Relaxed structures from a DFT study of Rh(cod)Cp adsorbed on Rh(111) precovered with 5.7 NH per nm²

They can include metastable forms and reference structures, such as a clean host or a free molecule. Learned potentials proposed many of the starting structures, and made any amorphous part.

A slab (C13H26N9Rh101), relaxed in rev-vdW-DF2 with the first 50 atoms held:
149
Lattice="13.4753 0 0 -6.7377 11.67 0 0 0 27.5" pbc="T T F"
Rh 0 1.556 6
Rh 2.695 1.556 6
Rh 5.39 1.556 6
Rh 8.085 1.556 6
Rh 10.78 1.556 6
Rh -1.347 3.89 6
Rh 1.348 3.89 6
Rh 4.043 3.89 6
Rh 6.738 3.89 6
Rh 9.433 3.89 6
Rh -2.695 6.224 6
Rh 0 6.224 6
Rh 2.695 6.224 6
Rh 5.39 6.224 6
Rh 8.085 6.224 6
Rh -4.043 8.558 6
Rh -1.347 8.558 6
Rh 1.348 8.558 6
Rh 4.043 8.558 6
Rh 6.738 8.558 6
Rh -5.39 10.892 6
Rh -2.695 10.892 6
Rh 0 10.892 6
Rh 2.695 10.892 6
Rh 5.39 10.892 6
Rh 1.348 0.778 8.2
Rh 4.043 0.778 8.2
Rh 6.738 0.778 8.2
Rh 9.433 0.778 8.2
Rh 12.128 0.778 8.2
Rh 0 3.112 8.2
Rh 2.695 3.112 8.2
Rh 5.39 3.112 8.2
Rh 8.085 3.112 8.2
Rh 10.78 3.112 8.2
Rh -1.347 5.446 8.2
Rh 1.348 5.446 8.2
Rh 4.043 5.446 8.2
Rh 6.738 5.446 8.2
Rh 9.433 5.446 8.2
Rh -2.695 7.78 8.2
Rh 0 7.78 8.2
Rh 2.695 7.78 8.2
Rh 5.39 7.78 8.2
Rh 8.085 7.78 8.2
Rh -4.043 10.114 8.2
Rh -1.347 10.114 8.2
Rh 1.348 10.114 8.2
Rh 4.043 10.114 8.2
Rh 6.738 10.114 8.2
Rh 0 0.002 10.329
Rh -2.696 4.673 10.347
Rh 1.343 7.004 10.329
Rh 9.43 7 10.344
Rh 2.686 0.009 10.384
Rh 5.39 0.008 10.368
Rh 1.34 2.332 10.361
Rh 4.05 2.337 10.364
Rh 6.742 2.335 10.352
Rh 9.43 2.334 10.373
Rh 12.118 2.333 10.39
Rh -0.006 4.681 10.393
Rh 2.692 4.673 10.36
Rh 5.394 4.66 10.385
Rh 8.09 4.664 10.39
Rh -1.358 7 10.42
Rh 4.036 7 10.367
Rh 6.738 6.993 10.358
Rh -2.708 9.336 10.37
Rh 0.002 9.331 10.363
Rh 2.694 9.331 10.384
Rh 5.39 9.339 10.355
Rh 8.073 9.339 10.389
Rh 1.344 11.666 10.393
Rh 4.042 11.668 10.36
Rh 10.756 1.533 12.594
Rh -0.024 1.56 12.619
Rh 2.752 1.562 12.626
Rh 5.407 1.581 12.612
Rh -1.286 3.859 12.601
Rh 1.33 3.851 12.616
Rh 6.728 3.943 12.6
Rh 9.456 3.915 12.581
Rh 4.021 3.955 12.611
Rh 0.013 6.24 12.596
Rh 2.687 6.238 12.609
Rh 5.371 6.211 12.623
Rh 8.067 6.208 12.623
Rh 6.712 8.536 12.586
Rh -4.086 8.579 12.593
Rh -1.356 8.591 12.604
Rh 1.386 8.586 12.615
Rh 4.057 8.609 12.618
Rh -5.344 10.889 12.592
Rh -2.72 10.934 12.639
Rh -0.022 10.854 12.6
Rh 2.699 10.858 12.624
Rh 5.409 10.899 12.613
Rh 8.082 1.561 12.723
Rh -2.66 6.257 12.762
N 2.707 3.133 13.842
N 10.835 4.56 13.832
N 1.353 7.027 13.821
N 9.341 7.08 13.845
N 5.367 7.773 13.843
N -6.697 11.652 13.802
N 9.475 0.727 13.871
N 6.68 2.417 13.852
N -1.374 10.131 13.855
H 1.378 7.027 14.848
H -6.653 11.604 14.842
H 9.519 0.732 14.897
H 6.617 2.438 14.877
H 2.703 3.153 14.869
H 10.801 4.513 14.859
H 9.273 7.123 14.871
H 5.362 7.771 14.87
H -1.333 10.117 14.881
H 7.111 9.228 15.232
H -0.133 2.849 15.269
H 11.748 1.196 15.45
H -3.916 10.282 15.457
H 1.726 1.443 15.621
C 7.636 9.401 16.171
C -0.161 2.421 16.287
C -4.534 9.949 16.292
C 12.039 1.575 16.445
C 1.099 1.591 16.509
H 11.188 2.197 16.794
H -0.164 3.278 16.982
H 4.812 11.227 17.198
C 12.243 0.391 17.372
Rh -5.977 11.331 17.377
C 7.157 9.147 17.501
C -4.175 9.954 17.688
H 2.827 1.325 17.765
C 1.743 1.496 17.775
H 6.187 8.724 17.759
H -3.231 10.308 18.098
C -5.26 9.434 18.432
C 12.799 0.507 18.682
H -0.892 2.648 18.865
C 1.227 2.14 19.047
H 1.421 3.232 19.044
C -0.264 1.846 19.286
H 5.767 11.412 19.409
H -5.302 9.308 19.511
H 1.811 1.729 19.886
H -0.47 1.839 20.367

A slab (C13H26N9Rh101), relaxed in rev-vdW-DF2 with the first 50 atoms held:
149
Lattice="13.4753 0 0 -6.7377 11.67 0 0 0 27.5" pbc="T T F"
Rh 0 1.556 6
Rh 2.695 1.556 6
Rh 5.39 1.556 6
Rh 8.085 1.556 6
Rh 10.78 1.556 6
Rh -1.347 3.89 6
Rh 1.348 3.89 6
Rh 4.043 3.89 6
Rh 6.738 3.89 6
Rh 9.433 3.89 6
Rh -2.695 6.224 6
Rh 0 6.224 6
Rh 2.695 6.224 6
Rh 5.39 6.224 6
Rh 8.085 6.224 6
Rh -4.043 8.558 6
Rh -1.347 8.558 6
Rh 1.348 8.558 6
Rh 4.043 8.558 6
Rh 6.738 8.558 6
Rh -5.39 10.892 6
Rh -2.695 10.892 6
Rh 0 10.892 6
Rh 2.695 10.892 6
Rh 5.39 10.892 6
Rh 1.348 0.778 8.2
Rh 4.043 0.778 8.2
Rh 6.738 0.778 8.2
Rh 9.433 0.778 8.2
Rh 12.128 0.778 8.2
Rh 0 3.112 8.2
Rh 2.695 3.112 8.2
Rh 5.39 3.112 8.2
Rh 8.085 3.112 8.2
Rh 10.78 3.112 8.2
Rh -1.347 5.446 8.2
Rh 1.348 5.446 8.2
Rh 4.043 5.446 8.2
Rh 6.738 5.446 8.2
Rh 9.433 5.446 8.2
Rh -2.695 7.78 8.2
Rh 0 7.78 8.2
Rh 2.695 7.78 8.2
Rh 5.39 7.78 8.2
Rh 8.085 7.78 8.2
Rh -4.043 10.114 8.2
Rh -1.347 10.114 8.2
Rh 1.348 10.114 8.2
Rh 4.043 10.114 8.2
Rh 6.738 10.114 8.2
Rh -0.002 0.003 10.329
Rh 8.086 4.669 10.333
Rh -2.7 9.337 10.331
Rh 10.785 0.001 10.359
Rh 1.343 2.333 10.36
Rh 4.052 2.337 10.368
Rh 6.744 2.345 10.395
Rh 9.423 2.334 10.378
Rh 12.123 2.33 10.387
Rh -0.002 4.665 10.387
Rh 2.694 4.675 10.37
Rh 5.397 4.677 10.383
Rh 10.775 4.662 10.372
Rh -4.033 7.002 10.388
Rh -1.347 7.01 10.379
Rh 1.338 7.003 10.351
Rh 4.035 7.003 10.364
Rh 6.744 6.999 10.361
Rh -5.389 9.343 10.401
Rh -0.002 9.332 10.389
Rh 2.685 9.329 10.39
Rh 5.392 9.338 10.361
Rh -4.059 11.667 10.381
Rh -1.354 11.668 10.363
Rh 1.347 11.66 10.354
Rh -0.04 1.588 12.619
Rh 2.746 1.564 12.596
Rh 5.401 1.551 12.607
Rh 10.767 1.614 12.588
Rh 1.372 3.839 12.619
Rh -1.335 3.866 12.628
Rh 4.069 3.923 12.624
Rh 6.701 3.931 12.612
Rh 9.398 3.897 12.611
Rh -2.677 6.217 12.599
Rh 2.67 6.247 12.596
Rh 5.328 6.227 12.621
Rh 8.115 6.249 12.619
Rh -4.096 8.535 12.618
Rh 6.751 8.516 12.619
Rh -1.373 8.623 12.597
Rh 1.342 8.624 12.595
Rh 4.062 8.615 12.618
Rh -5.407 10.917 12.592
Rh -2.751 10.923 12.603
Rh -0.003 10.882 12.611
Rh 2.757 10.862 12.633
Rh 5.397 10.907 12.61
Rh 8.087 1.534 12.746
Rh -0.005 6.235 12.718
N -0.006 0.022 13.82
N 2.739 3.104 13.84
N 8.063 4.693 13.826
N 1.409 7.096 13.834
N 5.375 7.786 13.848
N -2.749 9.357 13.812
N 6.647 0.723 13.867
N 9.552 0.741 13.861
N -1.408 5.409 13.873
H 13.45 0.007 14.848
H -2.753 9.377 14.839
H 6.621 0.693 14.893
H 9.57 0.728 14.887
H 2.725 3.098 14.879
H 8.069 4.694 14.853
H -1.472 5.426 14.898
H 1.477 7.109 14.861
H 5.371 7.797 14.875
H 2.514 0.051 15.284
H 4.402 1.352 15.322
H 0.911 4.828 15.44
H 3.556 5.333 15.507
H 1.008 1.784 15.827
C 2.716 0.435 16.3
C 4.145 1 16.336
C 1.501 5.006 16.339
C 2.898 5.257 16.373
H 4.879 0.202 16.581
C 1.681 1.501 16.647
H 5.115 2.847 17.049
H -4.133 11.248 16.985
C 4.287 2.167 17.29
Rh 2.504 3.295 17.483
C 1.015 4.994 17.695
C 3.282 5.351 17.758
C 1.198 1.701 17.972
H -0.019 4.832 17.993
H 0.177 2.092 18.068
H 4.289 5.546 18.122
C 3.845 2.138 18.646
C 2.102 5.255 18.571
H -3.12 11.666 18.791
C 1.683 0.934 19.186
H -5.478 11.58 19.198
C 3.218 0.899 19.278
H 4.356 2.808 19.346
H 2.054 5.338 19.653
H 1.282 1.44 20.079
H 3.523 0.833 20.333

A slab (C13H26N9Rh101), relaxed in rev-vdW-DF2 with the first 50 atoms held:
149
Lattice="13.4753 0 0 -6.7377 11.67 0 0 0 27.5" pbc="T T F"
Rh 0 1.556 6
Rh 2.695 1.556 6
Rh 5.39 1.556 6
Rh 8.085 1.556 6
Rh 10.78 1.556 6
Rh -1.347 3.89 6
Rh 1.348 3.89 6
Rh 4.043 3.89 6
Rh 6.738 3.89 6
Rh 9.433 3.89 6
Rh -2.695 6.224 6
Rh 0 6.224 6
Rh 2.695 6.224 6
Rh 5.39 6.224 6
Rh 8.085 6.224 6
Rh -4.043 8.558 6
Rh -1.347 8.558 6
Rh 1.348 8.558 6
Rh 4.043 8.558 6
Rh 6.738 8.558 6
Rh -5.39 10.892 6
Rh -2.695 10.892 6
Rh 0 10.892 6
Rh 2.695 10.892 6
Rh 5.39 10.892 6
Rh 1.348 0.778 8.2
Rh 4.043 0.778 8.2
Rh 6.738 0.778 8.2
Rh 9.433 0.778 8.2
Rh 12.128 0.778 8.2
Rh 0 3.112 8.2
Rh 2.695 3.112 8.2
Rh 5.39 3.112 8.2
Rh 8.085 3.112 8.2
Rh 10.78 3.112 8.2
Rh -1.347 5.446 8.2
Rh 1.348 5.446 8.2
Rh 4.043 5.446 8.2
Rh 6.738 5.446 8.2
Rh 9.433 5.446 8.2
Rh -2.695 7.78 8.2
Rh 0 7.78 8.2
Rh 2.695 7.78 8.2
Rh 5.39 7.78 8.2
Rh 8.085 7.78 8.2
Rh -4.043 10.114 8.2
Rh -1.347 10.114 8.2
Rh 1.348 10.114 8.2
Rh 4.043 10.114 8.2
Rh 6.738 10.114 8.2
Rh 0 0.003 10.331
Rh -2.695 4.674 10.347
Rh 1.343 7.004 10.328
Rh 9.43 7.001 10.346
Rh 2.683 0.004 10.381
Rh 5.389 0.009 10.368
Rh 10.78 -0.001 10.359
Rh 1.339 2.332 10.359
Rh 4.049 2.336 10.36
Rh 6.742 2.336 10.352
Rh 9.431 2.334 10.373
Rh 12.12 2.334 10.393
Rh -0.006 4.68 10.393
Rh 2.692 4.672 10.362
Rh 5.394 4.662 10.388
Rh 8.09 4.664 10.39
Rh -1.357 7.001 10.419
Rh 4.037 7 10.367
Rh 6.738 6.995 10.361
Rh -2.709 9.335 10.37
Rh 0.001 9.332 10.362
Rh 2.696 9.332 10.381
Rh 5.391 9.339 10.356
Rh 8.075 9.341 10.392
Rh 1.344 11.667 10.391
Rh 10.757 1.535 12.594
Rh -0.027 1.562 12.628
Rh 2.751 1.56 12.604
Rh 5.409 1.584 12.61
Rh 1.333 3.849 12.621
Rh -1.282 3.86 12.608
Rh 6.728 3.945 12.604
Rh 9.456 3.916 12.579
Rh 4.019 3.951 12.619
Rh 0.016 6.242 12.597
Rh 2.688 6.241 12.604
Rh 5.37 6.212 12.631
Rh 8.067 6.207 12.62
Rh 6.714 8.538 12.593
Rh -4.088 8.582 12.603
Rh -1.356 8.593 12.605
Rh 1.387 8.595 12.609
Rh 4.059 8.608 12.616
Rh -5.349 10.89 12.604
Rh -2.721 10.933 12.63
Rh -0.023 10.857 12.601
Rh 2.698 10.861 12.62
Rh 5.406 10.9 12.604
Rh 8.084 1.56 12.724
Rh -2.657 6.258 12.753
N 2.706 3.107 13.835
N 10.835 4.565 13.83
N 1.357 7.042 13.811
N 9.346 7.072 13.843
N 5.371 7.783 13.848
N -6.714 11.653 13.813
N 9.481 0.728 13.871
N 6.685 2.418 13.853
N -1.379 10.136 13.851
H 1.393 7.04 14.84
H 6.746 11.641 14.841
H 9.527 0.725 14.897
H 6.625 2.435 14.88
H 2.702 3.107 14.875
H 10.793 4.523 14.856
H 9.292 7.086 14.869
H 5.376 7.815 14.873
H -1.357 10.137 14.878
H 2.621 0.051 15.262
H 4.467 1.414 15.353
H 0.704 4.784 15.498
H 3.345 5.358 15.453
H 1.047 1.743 15.754
C 2.78 0.446 16.281
C 2.724 5.26 16.345
C 4.188 1.058 16.361
C 1.333 4.969 16.371
H 4.945 0.29 16.628
C 1.7 1.476 16.596
H -4.059 11.255 16.963
H 5.072 2.935 17.12
C 4.258 2.226 17.323
Rh 2.434 3.294 17.467
C 0.903 4.961 17.746
C 3.162 5.368 17.711
C 1.164 1.654 17.904
H 0.129 2.011 17.966
H 4.177 5.591 18.034
H -0.114 4.776 18.086
C 2.018 5.246 18.572
C 3.773 2.174 18.665
H 3.611 0.024 18.801
C 1.634 0.898 19.132
H -5.493 11.531 19.127
C 3.166 0.913 19.274
H 4.242 2.856 19.383
H 2.015 5.326 19.656
H 1.189 1.389 20.012
H 3.437 0.856 20.34

A slab (C13H26N9Rh101), relaxed in rev-vdW-DF2 with the first 50 atoms held:
149
Lattice="13.4753 0 0 -6.7377 11.67 0 0 0 27.5" pbc="T T F"
Rh 0 1.556 6
Rh 2.695 1.556 6
Rh 5.39 1.556 6
Rh 8.085 1.556 6
Rh 10.78 1.556 6
Rh -1.347 3.89 6
Rh 1.348 3.89 6
Rh 4.043 3.89 6
Rh 6.738 3.89 6
Rh 9.433 3.89 6
Rh -2.695 6.224 6
Rh 0 6.224 6
Rh 2.695 6.224 6
Rh 5.39 6.224 6
Rh 8.085 6.224 6
Rh -4.043 8.558 6
Rh -1.347 8.558 6
Rh 1.348 8.558 6
Rh 4.043 8.558 6
Rh 6.738 8.558 6
Rh -5.39 10.892 6
Rh -2.695 10.892 6
Rh 0 10.892 6
Rh 2.695 10.892 6
Rh 5.39 10.892 6
Rh 1.348 0.778 8.2
Rh 4.043 0.778 8.2
Rh 6.738 0.778 8.2
Rh 9.433 0.778 8.2
Rh 12.128 0.778 8.2
Rh 0 3.112 8.2
Rh 2.695 3.112 8.2
Rh 5.39 3.112 8.2
Rh 8.085 3.112 8.2
Rh 10.78 3.112 8.2
Rh -1.347 5.446 8.2
Rh 1.348 5.446 8.2
Rh 4.043 5.446 8.2
Rh 6.738 5.446 8.2
Rh 9.433 5.446 8.2
Rh -2.695 7.78 8.2
Rh 0 7.78 8.2
Rh 2.695 7.78 8.2
Rh 5.39 7.78 8.2
Rh 8.085 7.78 8.2
Rh -4.043 10.114 8.2
Rh -1.347 10.114 8.2
Rh 1.348 10.114 8.2
Rh 4.043 10.114 8.2
Rh 6.738 10.114 8.2
Rh -2.693 4.669 10.318
Rh 5.387 4.67 10.32
Rh 1.347 11.669 10.319
Rh 5.393 0 10.367
Rh 10.775 0 10.366
Rh -1.349 2.337 10.366
Rh 1.344 2.329 10.363
Rh 4.042 2.337 10.368
Rh 6.735 2.334 10.396
Rh 9.434 2.334 10.393
Rh 0.002 4.671 10.383
Rh 2.693 4.672 10.382
Rh 8.084 4.669 10.397
Rh -4.04 6.998 10.371
Rh -1.34 7.002 10.395
Rh 1.346 7.009 10.355
Rh 4.033 7.001 10.396
Rh 6.733 6.998 10.37
Rh -5.391 9.34 10.384
Rh -2.696 9.334 10.369
Rh -0.002 9.33 10.392
Rh 2.696 9.331 10.392
Rh 5.384 9.334 10.369
Rh -6.736 11.667 10.389
Rh -4.046 11.667 10.386
Rh 1.345 3.891 12.546
Rh -5.394 10.893 12.503
Rh 5.372 1.545 12.585
Rh 10.789 1.549 12.584
Rh 8.083 1.604 12.621
Rh -1.367 3.919 12.577
Rh 4.055 3.922 12.577
Rh 6.771 3.87 12.627
Rh 9.396 3.872 12.628
Rh -2.679 6.191 12.576
Rh 0.029 6.214 12.607
Rh 2.657 6.215 12.603
Rh 5.363 6.194 12.58
Rh 8.085 6.241 12.59
Rh 1.34 8.542 12.591
Rh -1.336 8.551 12.576
Rh 4.03 8.554 12.575
Rh 0.034 10.896 12.58
Rh 2.654 10.89 12.583
Rh -0.004 1.573 12.719
Rh 2.691 1.574 12.719
Rh -4.033 8.549 12.711
Rh 6.723 8.547 12.712
Rh -2.681 10.887 12.709
Rh 5.371 10.891 12.71
N 8.084 0.037 13.825
N 5.405 4.656 13.823
N 10.765 4.657 13.826
N 4.094 0.811 13.898
N 12.06 0.816 13.899
N 1.345 2.448 13.892
N 8.082 7.717 13.897
N -2.616 9.291 13.886
N 5.312 9.295 13.885
C 0.607 6.125 14.723
C 2.097 6.159 14.719
H 8.085 0.067 14.852
H 4.134 0.83 14.924
H 12.015 0.835 14.925
H 1.346 2.486 14.92
H 5.401 4.661 14.851
H 10.768 4.664 14.854
H 8.08 7.676 14.924
H -2.608 9.295 14.915
H 5.306 9.297 14.915
H 0.066 5.23 15.046
C 1.299 8.368 15.033
H 2.676 5.292 15.05
C 0.167 7.47 15.114
C 2.473 7.526 15.109
H -0.876 7.774 15.18
H 3.5 7.881 15.17
H 1.272 9.439 15.223
Rh 1.339 7.099 16.928
H 3.68 5.966 17.611
H -0.737 5.664 17.867
H -0.988 8.059 17.872
H 3.468 8.328 18
C 2.835 6.292 18.231
C 0.026 6.239 18.405
C -0.109 7.648 18.385
H 2.295 4.263 18.541
C 2.712 7.683 18.461
H 0.441 9.607 18.989
C 2.244 5.208 19.107
C 0.519 8.586 19.395
C 0.773 5.479 19.491
H 0.267 4.52 19.678
C 2.005 8.271 19.674
H 2.858 5.053 20.016
H 2.517 9.197 19.978
H -0.058 8.588 20.341
H 0.719 6.036 20.44
H 2.099 7.581 20.527
